Relaxed structures: PbZr0.5Ti0.5O3/SrSnO3 on BaSnO3(001)

Each layer is strained to the substrate's lattice, and an alloy is one ordered cell. In a superlattice, the layers' middles were held while the interfaces relaxed.

Bulk PbZr0.5Ti0.5O3, strained in its (001) plane, started from a⁻a⁻c⁻ tilts (PbZr0.5Ti0.5O3), relaxed in r2SCAN:
{"group": "C2/m", "cell": {"a": 9.786, "b": 5.842, "c": 5.842, "beta": 126.1}, "sites": [["O", "4i", 0.2406, 0.5, 0.795], ["O", "8j", 0.0342, 0.2562, 0.2916], ["Pb", "4i", 0.2491, 0, 0.7305], ["Ti", "2d", 0, 0.5, 0.5], ["Zr", "2a", 0, 0, 0]]}

A superlattice of the two layers (72 O, 11 Pb, 13 Sn, 13 Sr, 5 Ti and 6 Zr atoms), relaxed in r2SCAN:
120
Lattice="5.842 0 0 0 5.842 0 -0.2177 0 47.6494" pbc="T T T"
O 4.186 1.296 0.152
O 4.506 4.218 0.187
O 2.611 2.736 1.945
Pb 2.993 0.249 1.989
Pb 5.769 3.252 2.026
O 0.226 5.71 2.044
O 4.416 4.329 3.74
O 4.352 1.33 3.755
Ti 5.8 0.138 3.961
Zr 2.887 3.031 3.968
O 1.382 1.35 4.196
O 1.357 4.343 4.183
Pb 0.021 3.177 5.905
O 5.497 5.709 5.857
Pb 2.775 0.234 5.957
O 3.157 2.793 6.004
O 1.426 1.498 7.635
O 1.429 4.348 7.636
Zr 5.763 0 7.906
Ti 2.842 2.921 7.906
O 4.254 1.494 8.177
O 4.258 4.344 8.177
O 2.504 2.921 9.808
Pb 2.931 0.001 9.875
Pb 5.634 2.922 9.891
O 0.219 0 9.958
O 4.307 1.423 11.589
O 4.311 4.415 11.589
Ti 5.723 0 11.86
Zr 2.802 2.921 11.86
O 1.294 1.427 12.13
O 1.297 4.419 12.131
O 5.386 0 13.762
Pb -0.029 2.92 13.828
Pb 2.673 5.841 13.844
O 3.1 2.921 13.911
O 1.339 1.441 15.535
O 1.355 4.296 15.581
Zr 5.67 0.089 15.805
Ti 2.795 3.023 15.796
O 4.135 1.414 16.019
O 4.205 4.269 16.043
O 2.488 2.75 17.72
Pb 2.8 0.312 17.755
Pb 5.615 3.26 17.845
O 0.058 5.689 17.878
O 4.15 1.28 19.591
O 4.288 4.294 19.598
Ti 5.651 0.146 19.804
Zr 2.723 3.018 19.768
O 1.184 1.383 19.984
O 1.272 4.412 20.038
Sr 2.71 0.136 21.739
O 5.287 5.718 21.723
O 3.037 2.804 21.78
Pb 5.696 3.196 21.753
O 1.387 4.507 23.44
O 1.136 1.568 23.504
Sn 5.634 0.013 23.745
Sn 2.721 2.905 23.766
O 4.305 4.251 24.033
O 4.027 1.299 24.059
O 0.215 0.062 25.741
Sr 5.606 2.782 25.732
O 2.287 3.028 25.745
Sr 2.738 5.697 25.744
O 4.021 1.314 27.427
O 4.322 4.23 27.435
Sn 2.712 2.922 27.733
Sn 5.63 5.841 27.728
O 1.099 1.609 28.018
O 1.4 4.529 28.034
Sr 2.675 0.15 29.722
O 3.137 2.824 29.72
Sr 5.66 3.07 29.716
O 5.198 5.753 29.717
O 1.092 1.609 31.409
O 1.394 4.53 31.409
Sn 5.624 0 31.707
Sn 2.703 2.921 31.707
O 4.013 1.312 32.004
O 4.315 4.233 32.004
O 0.209 0.092 33.7
Sr 5.592 2.772 33.7
O 2.276 3.013 33.7
Sr 2.735 5.693 33.7
O 4.013 1.312 35.395
O 4.315 4.233 35.395
Sn 5.624 0 35.692
Sn 2.703 2.921 35.692
O 1.092 1.609 35.99
O 1.394 4.53 35.99
Sr 2.671 0.149 37.685
O 3.13 2.829 37.685
Sr 5.656 3.07 37.685
O 5.197 5.75 37.685
O 1.094 1.607 39.362
O 1.39 4.529 39.364
Sn 5.624 0.002 39.663
Sn 2.701 2.923 39.664
O 4.015 1.317 39.961
O 4.31 4.238 39.961
O 0.219 0.1 41.64
Sr 5.59 2.774 41.642
O 2.262 3.017 41.641
Sr 2.733 5.694 41.642
O 4.008 1.314 43.326
O 4.309 4.236 43.318
Sn 5.621 0.002 43.615
Sn 2.699 2.922 43.62
O 1.092 1.609 43.923
O 1.387 4.529 43.921
Sr 2.688 0.143 45.599
O 3.134 2.851 45.595
Sr -0.192 3.085 45.596
O 5.224 5.756 45.595
O 1.136 1.576 47.277
O 1.345 4.482 47.322
Zr -0.2 0.065 47.608
Sn 2.685 2.953 47.584
